Relaxed structures: I23 Bi12SiO20(100) on P21/c TaON(100)

1 cell of Bi12SiO20(100) on 4 of TaON(100), with [010] along [010]; the film is strained by +2.8% and −0.1% in the plane and −0.4% along its normal. The learned potential PET-MAD placed the film on the substrate, for up to three pairs of terminations. DFT then relaxed up to 6 Å on each side of the interface, with the rest of the substrate held and the rest of the film rigid, and the same atoms of each slab alone.

The interface (48 Bi, 64 N, 144 O, 4 Si and 64 Ta atoms), relaxed in r2SCAN+rVV10:
324
Lattice="10.0627 0 0 0 10.3478 0 0 0 53.76" pbc="T T F"
O 1.169 0.209 7.156
O 6.2 0.209 7.156
O 1.349 2.797 7.155
O 6.38 2.797 7.155
O 1.169 5.383 7.156
O 6.2 5.383 7.156
O 1.349 7.971 7.155
O 6.38 7.971 7.155
Ta 2.157 1.402 8.298
Ta 7.189 1.402 8.298
Ta 0.357 3.987 8.301
Ta 5.389 3.987 8.301
Ta 2.157 6.575 8.298
Ta 7.189 6.575 8.298
Ta 0.357 9.161 8.301
Ta 5.389 9.161 8.301
N 3.767 0.172 8.889
N 8.798 0.172 8.889
N 3.779 2.757 8.891
N 8.811 2.757 8.891
N 3.767 5.346 8.889
N 8.798 5.346 8.889
N 3.779 7.931 8.891
N 8.811 7.931 8.891
N 1.295 0.059 9.643
N 6.326 0.059 9.643
N 1.22 2.645 9.644
N 6.251 2.645 9.644
N 1.295 5.233 9.643
N 6.326 5.233 9.643
N 1.22 7.819 9.644
N 6.251 7.819 9.644
Ta 4.754 1.399 10.258
Ta 9.785 1.399 10.258
Ta 2.793 3.986 10.256
Ta 7.824 3.986 10.256
Ta 4.754 6.573 10.258
Ta 9.785 6.573 10.258
Ta 2.793 9.16 10.256
Ta 7.824 9.16 10.256
O 3.395 2.288 11.383
O 8.427 2.288 11.383
O 4.152 4.875 11.382
O 9.183 4.875 11.382
O 3.395 7.462 11.383
O 8.427 7.462 11.383
O 4.152 10.049 11.382
O 9.183 10.049 11.382
O 0.857 1.373 12.036
O 5.889 1.373 12.036
O 1.659 3.96 12.035
O 6.691 3.96 12.035
O 0.857 6.547 12.036
O 5.889 6.547 12.036
O 1.659 9.134 12.035
O 6.691 9.134 12.035
Ta 2.291 2.242 13.14
Ta 7.322 2.242 13.14
Ta 0.225 4.829 13.14
Ta 5.256 4.829 13.14
Ta 2.291 7.416 13.14
Ta 7.322 7.416 13.14
Ta 0.225 10.003 13.14
Ta 5.256 10.003 13.14
N 3.742 0.995 13.871
N 8.773 0.995 13.871
N 3.805 3.582 13.871
N 8.837 3.582 13.871
N 3.742 6.169 13.871
N 8.773 6.169 13.871
N 3.805 8.756 13.871
N 8.837 8.756 13.871
N 1.29 0.886 14.43
N 6.321 0.886 14.43
N 1.226 3.473 14.43
N 6.257 3.473 14.43
N 1.29 6.06 14.43
N 6.321 6.06 14.43
N 1.226 8.647 14.43
N 6.257 8.647 14.43
Ta 4.807 2.226 15.162
Ta 9.838 2.226 15.162
Ta 2.74 4.813 15.162
Ta 7.772 4.813 15.162
Ta 4.807 7.4 15.162
Ta 9.838 7.4 15.162
Ta 2.74 9.987 15.162
Ta 7.772 9.987 15.162
O 4.168 0.496 16.286
O 9.199 0.496 16.286
O 3.379 3.083 16.286
O 8.411 3.083 16.286
O 4.168 5.67 16.286
O 9.199 5.67 16.286
O 3.379 8.257 16.286
O 8.411 8.257 16.286
O 0.864 2.208 16.904
O 5.895 2.208 16.904
O 1.652 4.795 16.904
O 6.683 4.795 16.904
O 0.864 7.382 16.904
O 5.895 7.382 16.904
O 1.652 9.969 16.904
O 6.683 9.969 16.904
Ta 0.225 0.478 18.028
Ta 5.256 0.478 18.028
Ta 2.291 3.065 18.028
Ta 7.322 3.065 18.028
Ta 0.225 5.652 18.028
Ta 5.256 5.652 18.028
Ta 2.291 8.239 18.028
Ta 7.322 8.239 18.028
N 3.742 1.818 18.759
N 8.773 1.818 18.759
N 3.805 4.405 18.759
N 8.837 4.405 18.759
N 3.742 6.992 18.759
N 8.773 6.992 18.759
N 3.805 9.579 18.759
N 8.837 9.579 18.759
N 1.29 1.709 19.318
N 6.321 1.709 19.318
N 1.226 4.296 19.318
N 6.257 4.296 19.318
N 1.29 6.883 19.318
N 6.321 6.883 19.318
N 1.226 9.47 19.318
N 6.257 9.47 19.318
Ta 2.74 0.463 20.05
Ta 7.772 0.463 20.05
Ta 4.807 3.049 20.05
Ta 9.838 3.049 20.05
Ta 2.74 5.636 20.05
Ta 7.772 5.636 20.05
Ta 4.807 8.223 20.05
Ta 9.838 8.223 20.05
O 4.174 1.312 21.16
O 9.21 1.32 21.155
O 3.378 3.897 21.173
O 8.391 3.908 21.155
O 4.168 6.493 21.177
O 9.204 6.504 21.163
O 3.378 9.07 21.167
O 8.419 9.093 21.177
O 1.647 0.43 21.783
O 6.686 0.438 21.801
O 0.883 3.031 21.796
O 5.889 3.021 21.803
O 1.674 5.613 21.819
O 6.667 5.609 21.796
O 0.889 8.19 21.786
O 5.913 8.197 21.8
Ta 0.243 1.295 22.884
Ta 5.259 1.278 22.919
Ta 2.31 3.87 22.939
Ta 7.252 3.901 22.912
Ta 0.261 6.5 22.898
Ta 5.282 6.477 22.932
Ta 2.281 9.056 22.939
Ta 7.294 9.072 22.938
N 8.733 2.651 23.523
N 8.851 5.226 23.516
N 3.81 0.032 23.56
N 8.836 0.099 23.621
N 3.773 2.617 23.627
N 3.851 5.181 23.618
N 3.794 7.824 23.641
N 8.81 7.849 23.586
N 1.244 2.542 24.241
N 6.336 7.695 24.244
N 1.224 10.312 24.204
N 6.279 2.522 24.285
N 1.246 5.117 24.278
N 6.29 5.135 24.288
N 1.278 7.718 24.251
N 6.243 10.309 24.252
Ta 2.78 1.238 24.835
Ta 9.733 3.844 24.812
Ta 2.792 6.475 24.781
Ta 7.905 6.534 24.78
Ta 7.847 1.319 24.89
Ta 4.804 3.806 25.067
Ta 4.773 9.098 25.094
Ta 9.74 9.202 25.129
O 9.032 2.409 26.017
O 8.77 5.029 26.028
O 3.421 2.534 26.109
O 3.513 5.086 26.113
O 8.888 7.553 26.119
O 3.552 10.245 26.062
O 8.355 10.19 26.057
O 3.601 7.582 26.174
O 5.86 8.842 26.686
O 0.668 9.445 26.744
O 5.801 3.763 26.765
Bi 1.95 3.99 27.555
Bi 1.119 7.513 27.621
Bi 4.556 6.36 27.854
Bi 7.886 5.87 27.992
O 7.329 1.151 28.352
O 4.856 0.794 28.515
O 2.619 5.827 28.578
Bi 6.119 9.468 28.64
Bi 5.958 2.89 28.698
O 3.466 3.174 28.685
O 9.755 6.271 28.741
O 8.028 4.001 28.914
Bi 9.266 1.03 29.005
O 4.243 8.162 28.974
Bi 2.959 0.996 29.221
O 0.893 3.298 29.386
O 1.321 8.504 29.445
O 5.187 5.183 29.965
O 7.171 6.936 29.965
O 8.753 9.853 30.472
Bi 9.451 4.197 30.623
Bi 3.006 7.874 30.749
O 8.767 2.179 30.836
Bi 2.992 4.137 30.945
O 3.582 9.88 30.929
O 3.642 2.108 30.951
Si 6.182 6.059 30.952
Bi 9.434 7.909 30.962
O 7.073 5.073 31.907
O 5.269 7.066 31.88
O 1.23 3.449 32.171
O 1.033 8.675 32.182
Bi 5.982 2.758 32.607
Bi 6.37 9.341 32.61
Bi 2.9 0.696 32.674
Bi 9.453 1.059 32.669
O 4.197 4.021 32.84
O 8.159 8.082 32.842
O 9.865 5.892 33.32
O 2.491 6.207 33.326
O 7.523 0.707 33.378
O 4.831 1.046 33.382
O 9.221 2.909 33.883
O 3.135 9.197 33.888
Bi 4.416 5.887 34.027
Bi 7.942 6.213 34.028
Bi 0.976 4.175 34.115
Bi 1.321 7.933 34.118
O 6.301 3.447 34.543
O 6.056 8.648 34.546
O 2.045 1.877 34.898
O 0.253 10.222 34.903
Bi 8.028 2.707 35.744
O 3.636 4.669 35.744
O 8.727 7.432 35.743
Bi 4.339 9.395 35.748
Si 1.149 0.878 35.858
Bi 4.356 2.719 35.993
O 8.721 4.67 35.991
O 3.639 7.432 35.989
Bi 8.006 9.38 35.989
O 0.161 1.789 36.82
O 2.131 10.318 36.827
O 6.033 3.483 37.208
O 6.325 8.623 37.204
Bi 1.339 4.167 37.625
Bi 0.951 7.932 37.623
Bi 7.931 5.87 37.689
Bi 4.422 6.233 37.684
O 3.128 2.908 37.857
O 9.229 9.194 37.855
O 4.834 0.718 38.335
O 7.522 1.033 38.342
O 2.492 5.881 38.393
O 9.862 6.22 38.397
O 8.166 4.024 38.903
O 4.189 8.083 38.898
Bi 9.448 0.713 39.042
Bi 2.911 1.039 39.043
Bi 6.353 2.759 39.133
Bi 6.008 9.349 39.13
O 1.025 3.475 39.562
O 1.27 8.621 39.558
O 5.284 5.048 39.918
O 7.076 7.05 39.913
O 3.696 2.258 40.758
Bi 9.37 4.221 40.763
Bi 2.997 7.881 40.759
O 8.668 9.843 40.759
Si 6.18 6.052 40.873
O 8.671 2.258 41.004
Bi 2.975 4.206 41.004
Bi 9.388 7.893 41.008
O 3.69 9.844 41.007
O 7.101 5.057 41.838
O 5.256 7.055 41.83
O 1.302 3.472 42.247
O 0.996 8.632 42.245
Bi 2.853 0.72 42.662
Bi 9.504 1.034 42.66
Bi 6.07 3.009 42.659
O 4.346 4.192 42.705
O 8.009 7.909 42.703
Bi 6.288 9.096 42.661
O 9.908 5.976 43.364
O 2.453 6.117 43.368
O 7.728 0.296 43.594
O 4.632 1.456 43.591
O 9.123 2.816 43.89
O 3.241 9.286 43.888
Bi 1.044 4.269 44.207
Bi 1.256 7.83 44.203
Bi 4.331 5.907 44.286
Bi 8.031 6.194 44.282
O 6.194 3.404 44.732
O 6.165 8.699 44.734
O 2.159 1.776 44.804
O 0.143 10.32 44.802
O 3.405 4.31 45.36
O 8.956 7.785 45.358
Bi 4.277 2.463 45.526
Bi 8.088 9.633 45.522
Si 1.149 0.874 45.778
O 9.02 4.801 45.787
O 3.33 7.298 45.796
Bi 8.392 2.868 45.888
Bi 3.967 9.228 45.895
O 0.195 1.904 46.59
O 2.098 10.187 46.589

The strained slab of I23 Bi12SiO20(100) alone (48 Bi, 80 O and 4 Si atoms), relaxed in r2SCAN+rVV10:
132
Lattice="10.0627 0 0 0 10.3478 0 0 0 33.6" pbc="T T F"
Bi 8.001 4.977 7.021
O 6.15 3.811 7.346
O 6.706 6.626 7.341
Bi 0.773 7.697 7.555
Bi 1.415 4.207 7.721
Bi 4.614 5.47 7.859
O 9.745 5.977 8.023
O 7.742 1.026 8.11
O 9.021 8.823 8.103
O 2.299 6.029 8.207
O 3.38 3.491 8.292
O 5.075 0.863 8.393
Bi 6.552 8.464 8.425
O 8.353 3.88 8.778
O 4.479 7.787 8.762
Bi 9.467 0.381 8.995
Bi 6.486 2.444 8.989
Bi 3.218 1.218 9.063
O 1.33 8.555 9.369
O 1.034 3.485 9.608
O 5.261 5.214 9.884
O 7.081 7.273 10.125
Bi 3.141 7.921 10.453
Bi 9.32 4.174 10.681
O 3.7 2.266 10.847
O 8.696 9.823 10.76
O 3.584 9.953 10.791
Si 6.15 6.155 10.918
O 8.678 2.216 10.955
Bi 2.918 4.223 11.014
Bi 9.432 7.85 11.049
O 7.119 5.167 11.774
O 5.157 7 11.897
O 1.288 3.441 12.197
O 0.986 8.671 12.195
Bi 5.979 2.76 12.598
Bi 6.367 9.342 12.601
Bi 2.897 0.698 12.665
Bi 9.45 1.061 12.659
O 4.194 4.023 12.831
O 8.156 8.084 12.833
O 9.862 5.894 13.31
O 2.488 6.209 13.317
O 7.52 0.709 13.369
O 4.828 1.048 13.373
O 9.218 2.911 13.873
O 3.132 9.199 13.879
Bi 4.413 5.889 14.017
Bi 7.939 6.215 14.018
Bi 0.973 4.177 14.106
Bi 1.318 7.935 14.109
O 6.298 3.45 14.533
O 6.053 8.65 14.537
O 2.042 1.879 14.889
O 0.25 10.224 14.894
Bi 8.025 2.709 15.735
O 3.633 4.671 15.735
O 8.724 7.434 15.733
Bi 4.336 9.397 15.739
Si 1.146 0.88 15.849
Bi 4.353 2.721 15.984
O 8.718 4.673 15.982
O 3.636 7.434 15.98
Bi 8.003 9.382 15.979
O 0.158 1.791 16.811
O 2.128 10.32 16.817
O 6.03 3.485 17.198
O 6.322 8.625 17.195
Bi 1.336 4.169 17.616
Bi 0.948 7.934 17.613
Bi 7.928 5.872 17.68
Bi 4.419 6.235 17.674
O 3.125 2.91 17.848
O 9.226 9.197 17.846
O 4.831 0.72 18.325
O 7.519 1.035 18.332
O 2.489 5.883 18.384
O 9.859 6.221 18.388
O 8.163 4.026 18.894
O 4.186 8.085 18.889
Bi 9.445 0.715 19.033
Bi 2.908 1.041 19.033
Bi 6.35 2.761 19.124
Bi 6.005 9.351 19.121
O 1.267 8.623 19.548
O 1.022 3.477 19.552
O 5.281 5.05 19.909
O 7.073 7.052 19.904
O 3.693 2.26 20.748
Bi 2.994 7.883 20.75
O 8.665 9.845 20.75
Bi 9.367 4.223 20.754
Si 6.177 6.054 20.864
O 8.668 2.26 20.995
Bi 2.972 4.208 20.994
Bi 9.385 7.895 20.999
O 3.687 9.846 20.997
O 7.098 5.059 21.829
O 5.253 7.057 21.82
O 1.299 3.474 22.238
O 0.993 8.634 22.236
Bi 6.067 3.011 22.65
Bi 2.85 0.722 22.652
Bi 9.501 1.036 22.651
O 4.343 4.194 22.696
O 8.006 7.911 22.694
Bi 6.285 9.098 22.652
O 9.905 5.978 23.355
O 2.45 6.119 23.359
O 7.725 0.298 23.585
O 4.629 1.458 23.582
O 9.12 2.818 23.881
O 3.238 9.288 23.879
Bi 1.041 4.271 24.197
Bi 1.253 7.832 24.194
Bi 4.328 5.909 24.277
Bi 8.028 6.196 24.273
O 6.191 3.406 24.722
O 6.162 8.701 24.725
O 2.156 1.779 24.795
O 0.14 10.322 24.793
O 8.953 7.787 25.348
O 3.402 4.312 25.351
Bi 4.274 2.465 25.516
Bi 8.085 9.635 25.512
Si 1.146 0.876 25.769
O 9.017 4.803 25.778
O 3.327 7.3 25.786
Bi 8.389 2.87 25.879
Bi 3.964 9.23 25.886
O 0.192 1.906 26.581
O 2.095 10.188 26.58

The interface (48 Bi, 64 N, 144 O, 4 Si and 64 Ta atoms), relaxed in r2SCAN+rVV10:
324
Lattice="10.0627 0 0 0 10.3478 0 0 0 53.76" pbc="T T F"
O 1.169 0.209 7.012
O 6.2 0.209 7.012
O 1.349 2.797 7.012
O 6.38 2.797 7.012
O 1.169 5.383 7.012
O 6.2 5.383 7.012
O 1.349 7.971 7.012
O 6.38 7.971 7.012
Ta 2.157 1.402 8.154
Ta 7.189 1.402 8.154
Ta 0.357 3.987 8.157
Ta 5.389 3.987 8.157
Ta 2.157 6.575 8.154
Ta 7.189 6.575 8.154
Ta 0.357 9.161 8.157
Ta 5.389 9.161 8.157
N 3.767 0.172 8.745
N 8.798 0.172 8.745
N 3.779 2.757 8.748
N 8.811 2.757 8.748
N 3.767 5.346 8.745
N 8.798 5.346 8.745
N 3.779 7.931 8.748
N 8.811 7.931 8.748
N 1.295 0.059 9.499
N 6.326 0.059 9.499
N 1.22 2.645 9.5
N 6.251 2.645 9.5
N 1.295 5.233 9.499
N 6.326 5.233 9.499
N 1.22 7.819 9.5
N 6.251 7.819 9.5
Ta 4.754 1.399 10.114
Ta 9.785 1.399 10.114
Ta 2.793 3.986 10.112
Ta 7.824 3.986 10.112
Ta 4.754 6.573 10.114
Ta 9.785 6.573 10.114
Ta 2.793 9.16 10.112
Ta 7.824 9.16 10.112
O 3.395 2.288 11.24
O 8.427 2.288 11.24
O 4.152 4.875 11.239
O 9.183 4.875 11.239
O 3.395 7.462 11.24
O 8.427 7.462 11.24
O 4.152 10.049 11.239
O 9.183 10.049 11.239
O 0.857 1.373 11.893
O 5.889 1.373 11.893
O 1.659 3.96 11.891
O 6.691 3.96 11.891
O 0.857 6.547 11.893
O 5.889 6.547 11.893
O 1.659 9.134 11.891
O 6.691 9.134 11.891
Ta 2.291 2.242 12.996
Ta 7.322 2.242 12.996
Ta 0.225 4.829 12.996
Ta 5.256 4.829 12.996
Ta 2.291 7.416 12.996
Ta 7.322 7.416 12.996
Ta 0.225 10.003 12.996
Ta 5.256 10.003 12.996
N 3.742 0.995 13.728
N 8.773 0.995 13.728
N 3.805 3.582 13.728
N 8.837 3.582 13.728
N 3.742 6.169 13.728
N 8.773 6.169 13.728
N 3.805 8.756 13.728
N 8.837 8.756 13.728
N 1.29 0.886 14.287
N 6.321 0.886 14.287
N 1.226 3.473 14.287
N 6.257 3.473 14.287
N 1.29 6.06 14.287
N 6.321 6.06 14.287
N 1.226 8.647 14.287
N 6.257 8.647 14.287
Ta 4.807 2.226 15.018
Ta 9.838 2.226 15.018
Ta 2.74 4.813 15.018
Ta 7.772 4.813 15.018
Ta 4.807 7.4 15.018
Ta 9.838 7.4 15.018
Ta 2.74 9.987 15.018
Ta 7.772 9.987 15.018
O 4.168 0.496 16.142
O 9.199 0.496 16.142
O 3.379 3.083 16.142
O 8.411 3.083 16.142
O 4.168 5.67 16.142
O 9.199 5.67 16.142
O 3.379 8.257 16.142
O 8.411 8.257 16.142
O 0.864 2.208 16.76
O 5.895 2.208 16.76
O 1.652 4.795 16.76
O 6.683 4.795 16.76
O 0.864 7.382 16.76
O 5.895 7.382 16.76
O 1.652 9.969 16.76
O 6.683 9.969 16.76
Ta 0.225 0.478 17.884
Ta 5.256 0.478 17.884
Ta 2.291 3.065 17.884
Ta 7.322 3.065 17.884
Ta 0.225 5.652 17.884
Ta 5.256 5.652 17.884
Ta 2.291 8.239 17.884
Ta 7.322 8.239 17.884
N 3.742 1.818 18.616
N 8.773 1.818 18.616
N 3.805 4.405 18.616
N 8.837 4.405 18.616
N 3.742 6.992 18.616
N 8.773 6.992 18.616
N 3.805 9.579 18.616
N 8.837 9.579 18.616
N 1.29 1.709 19.175
N 6.321 1.709 19.175
N 1.226 4.296 19.175
N 6.257 4.296 19.175
N 1.29 6.883 19.175
N 6.321 6.883 19.175
N 1.226 9.47 19.175
N 6.257 9.47 19.175
Ta 2.74 0.463 19.906
Ta 7.772 0.463 19.906
Ta 4.807 3.049 19.906
Ta 9.838 3.049 19.906
Ta 2.74 5.636 19.906
Ta 7.772 5.636 19.906
Ta 4.807 8.223 19.906
Ta 9.838 8.223 19.906
O 4.183 1.314 21.021
O 9.2 1.321 21.027
O 3.36 3.895 21.005
O 8.398 3.901 21.018
O 4.17 6.5 21.022
O 9.217 6.493 21.004
O 3.378 9.079 21.024
O 8.413 9.089 21.028
O 1.644 5.603 21.649
O 1.648 0.443 21.66
O 6.674 0.425 21.656
O 0.852 3.026 21.655
O 5.913 3.017 21.658
O 6.672 5.612 21.665
O 0.893 8.192 21.655
O 5.902 8.194 21.664
Ta 2.262 3.875 22.749
Ta 0.254 6.482 22.748
Ta 0.215 1.304 22.778
Ta 5.325 1.297 22.8
Ta 7.28 3.877 22.792
Ta 5.3 6.49 22.792
Ta 2.308 9.053 22.775
Ta 7.26 9.071 22.803
N 3.753 2.643 23.388
N 3.829 5.203 23.373
N 8.828 5.241 23.375
N 8.76 7.803 23.384
N 3.851 0.037 23.451
N 8.794 0.075 23.472
N 8.739 2.645 23.465
N 3.774 7.811 23.467
N 1.28 2.549 24.098
N 1.244 5.133 24.114
N 1.27 7.714 24.119
N 1.242 10.307 24.077
N 6.278 10.301 24.145
N 6.301 2.544 24.153
N 6.274 5.13 24.174
N 6.309 7.708 24.163
Ta 2.821 1.299 24.656
Ta 4.677 3.901 24.735
Ta 9.734 3.933 24.707
Ta 2.836 6.456 24.696
Ta 7.902 6.491 24.731
Ta 9.764 9.081 24.66
Ta 7.848 1.307 24.942
Ta 4.724 9.104 24.94
O 3.591 5.006 25.849
O 3.849 2.412 25.888
O 9.164 2.468 25.904
O 8.722 5.072 25.859
O 8.949 7.668 25.886
O 3.39 10.224 25.906
O 3.632 7.628 25.959
O 9.012 10.217 25.979
O 6.886 1.219 26.686
O 5.719 9.163 26.663
Si 6.324 10.342 27.62
Bi 9.359 8.685 28.25
Bi 3.274 1.56 28.257
Bi 9.366 1.963 28.341
Bi 3.282 8.249 28.333
O 8.555 3.828 28.404
O 4.099 6.382 28.423
O 5.183 0.578 28.64
O 7.464 9.718 28.615
O 4.156 3.343 28.723
O 8.462 6.907 28.723
O 1.164 2.626 29.311
O 1.417 7.599 29.306
Bi 3.118 4.898 29.748
Bi 9.509 5.339 29.73
Bi 6.519 3.37 29.871
Bi 6.114 6.851 29.879
O 2.85 0.509 30.314
O 8.378 1.923 30.265
O 4.26 8.313 30.258
O 9.785 9.723 30.313
O 7.64 5.072 30.714
O 4.995 5.152 30.73
Bi 1.404 2.043 31.338
O 3.129 3.204 31.326
O 9.507 7.024 31.32
Bi 1.17 8.187 31.331
Bi 8.077 0.087 31.353
Bi 4.558 10.145 31.354
O 6.171 2.523 31.793
O 6.46 7.705 31.797
O 0.417 4.061 32.172
O 2.157 6.172 32.176
O 8.863 1.322 33.004
Bi 4.475 3.285 33.009
Bi 8.165 6.945 33.005
O 3.773 8.907 33.005
Si 1.285 5.116 33.119
Bi 8.143 3.27 33.25
O 3.776 1.322 33.25
Bi 4.493 6.957 33.254
O 8.857 8.909 33.253
O 2.268 4.209 34.088
O 0.297 6.027 34.081
O 6.462 2.513 34.465
O 6.169 7.721 34.469
Bi 4.558 0.123 34.945
Bi 1.087 1.822 34.884
Bi 1.475 8.405 34.886
Bi 8.068 10.108 34.95
O 9.365 3.085 35.117
O 3.264 7.146 35.118
O 4.97 4.956 35.596
O 7.659 5.271 35.603
O 9.999 0.11 35.658
O 2.629 10.119 35.655
O 4.326 1.973 36.159
O 8.303 8.262 36.164
Bi 9.584 4.951 36.303
Bi 3.047 5.277 36.304
Bi 6.144 3.24 36.391
Bi 6.489 6.997 36.394
O 1.406 2.512 36.819
O 1.161 7.713 36.823
O 7.213 0.941 37.174
O 5.42 9.286 37.18
Bi 3.133 1.771 38.02
O 8.804 3.733 38.02
O 3.832 6.496 38.019
Bi 9.507 8.459 38.024
Si 6.317 10.29 38.134
Bi 9.524 1.783 38.27
O 3.826 3.735 38.268
O 8.807 6.496 38.265
Bi 3.111 8.444 38.265
O 5.329 0.853 39.096
O 7.299 9.383 39.103
O 1.138 2.547 39.484
O 1.431 7.687 39.481
Bi 6.507 3.231 39.901
Bi 6.119 6.996 39.899
Bi 3.036 4.934 39.965
Bi 9.59 5.297 39.96
O 8.296 1.972 40.133
O 4.334 8.259 40.132
O 2.627 0.097 40.618
O 10.002 10.13 40.611
O 7.66 4.945 40.67
O 4.968 5.284 40.674
O 3.271 3.088 41.18
O 9.357 7.147 41.174
Bi 8.079 0.103 41.319
Bi 4.553 10.125 41.318
Bi 1.458 1.824 41.409
Bi 1.113 8.414 41.407
O 6.157 2.478 41.791
O 6.475 7.75 41.785
O 0.496 4.04 42.299
O 2.073 6.188 42.31
O 8.891 1.287 43.008
Bi 4.556 3.244 43.026
Bi 8.079 6.986 43.023
O 3.742 8.94 43.005
O 3.766 1.291 43.244
Si 1.279 5.114 43.248
O 8.872 8.939 43.239
Bi 8.252 3.248 43.261
Bi 4.38 6.978 43.259
O 2.362 4.386 44.276
O 0.196 5.85 44.266
O 6.499 2.52 44.402
O 6.126 7.703 44.406
Bi 4.414 0.249 45.009
Bi 8.221 9.972 45.006
O 9.349 3.134 45.109
O 3.292 7.093 45.112
Bi 1.137 1.963 45.282
Bi 1.441 8.273 45.277
O 5.033 4.992 45.614
O 7.585 5.225 45.617
O 10.021 0.19 45.822
O 2.622 10.026 45.84
O 4.233 2.186 45.929
O 8.393 8.035 45.931
Bi 6.042 3.288 46.264
Bi 9.703 5.052 46.278
Bi 2.919 5.185 46.286
Bi 6.582 6.933 46.27
O 1.282 3.473 46.761
O 1.28 6.759 46.751

The strained slab of I23 Bi12SiO20(100) alone (48 Bi, 80 O and 4 Si atoms), relaxed in r2SCAN+rVV10:
132
Lattice="10.0627 0 0 0 10.3478 0 0 0 33.6" pbc="T T F"
O 7.272 0.96 7.15
O 5.354 9.257 7.15
Bi 9.131 1.94 7.846
Bi 3.494 8.278 7.843
O 8.502 3.869 7.931
O 4.123 6.349 7.931
Si 6.313 10.283 7.958
Bi 3.191 1.522 8.21
Bi 9.432 8.696 8.209
O 4.046 3.375 8.342
O 8.578 6.843 8.34
O 5.309 0.843 8.935
O 7.316 9.375 8.935
O 1.283 2.471 8.997
O 1.28 7.749 8.995
Bi 3.134 4.962 9.425
Bi 9.489 5.256 9.423
Bi 6.414 3.337 9.53
Bi 6.208 6.882 9.53
O 8.407 1.885 9.841
O 4.215 8.335 9.839
O 2.834 0.501 10.12
O 9.791 9.72 10.118
O 7.619 5.052 10.356
O 5.005 5.168 10.356
O 3.125 3.233 11.013
O 9.498 6.991 11.01
Bi 8.024 0.099 11.063
Bi 1.379 2.07 11.068
Bi 1.186 8.151 11.066
Bi 4.603 10.118 11.061
O 6.176 2.544 11.484
O 6.446 7.677 11.484
O 0.404 4.071 11.875
O 2.157 6.152 11.875
O 8.858 1.318 12.714
Bi 4.469 3.281 12.719
Bi 8.159 6.941 12.715
O 3.767 8.903 12.716
Si 1.279 5.112 12.83
O 3.77 1.318 12.961
Bi 8.137 3.266 12.96
Bi 4.487 6.953 12.965
O 8.852 8.905 12.963
O 2.262 4.205 13.798
O 0.291 6.023 13.791
O 6.456 2.509 14.176
O 6.163 7.717 14.179
Bi 1.082 1.818 14.594
Bi 1.469 8.401 14.597
Bi 4.552 0.119 14.655
Bi 8.062 10.104 14.661
O 9.36 3.081 14.827
O 3.259 7.142 14.829
O 4.964 4.952 15.306
O 7.653 5.267 15.313
O 9.993 0.106 15.369
O 2.623 10.115 15.365
O 4.32 1.969 15.869
O 8.297 8.258 15.875
Bi 9.578 4.947 16.014
Bi 3.041 5.273 16.014
Bi 6.138 3.236 16.102
Bi 6.483 6.993 16.105
O 1.4 2.508 16.529
O 1.155 7.709 16.533
O 7.207 0.937 16.884
O 5.415 9.282 16.89
Bi 3.127 1.767 17.731
O 8.798 3.729 17.731
O 3.826 6.492 17.729
Bi 9.501 8.455 17.735
Si 6.311 10.286 17.845
Bi 9.518 1.779 17.98
O 3.82 3.731 17.978
O 8.801 6.492 17.976
Bi 3.106 8.44 17.975
O 5.323 0.849 18.806
O 7.293 9.379 18.814
O 1.132 2.543 19.194
O 1.425 7.683 19.191
Bi 6.501 3.227 19.612
Bi 6.113 6.992 19.609
Bi 3.03 4.93 19.676
Bi 9.584 5.293 19.67
O 8.29 1.968 19.844
O 4.328 8.255 19.842
O 2.621 0.093 20.328
O 9.996 10.126 20.321
O 7.654 4.941 20.38
O 4.962 5.28 20.384
O 3.266 3.084 20.89
O 9.351 7.143 20.885
Bi 8.073 0.099 21.029
Bi 4.547 10.121 21.029
Bi 1.452 1.819 21.12
Bi 1.107 8.409 21.117
O 6.152 2.474 21.501
O 6.469 7.746 21.495
O 0.49 4.036 22.009
O 2.068 6.184 22.021
O 8.885 1.283 22.718
Bi 4.55 3.24 22.736
Bi 8.073 6.982 22.734
O 3.736 8.936 22.715
O 8.866 8.935 22.949
O 3.761 1.287 22.954
Bi 8.246 3.244 22.971
Si 1.273 5.11 22.958
Bi 4.374 6.974 22.969
O 2.356 4.382 23.986
O 0.191 5.846 23.976
O 6.493 2.516 24.113
O 6.12 7.698 24.117
Bi 4.408 0.245 24.719
Bi 8.215 9.967 24.717
O 9.343 3.13 24.819
O 3.286 7.088 24.823
Bi 1.131 1.959 24.992
Bi 1.435 8.269 24.987
O 5.028 4.988 25.325
O 7.579 5.221 25.328
O 10.015 0.186 25.532
O 4.227 2.182 25.64
O 8.387 8.03 25.641
O 2.616 10.022 25.55
Bi 6.036 3.284 25.975
Bi 9.697 5.048 25.988
Bi 2.914 5.181 25.996
Bi 6.576 6.929 25.98
O 1.276 3.469 26.471
O 1.274 6.755 26.461
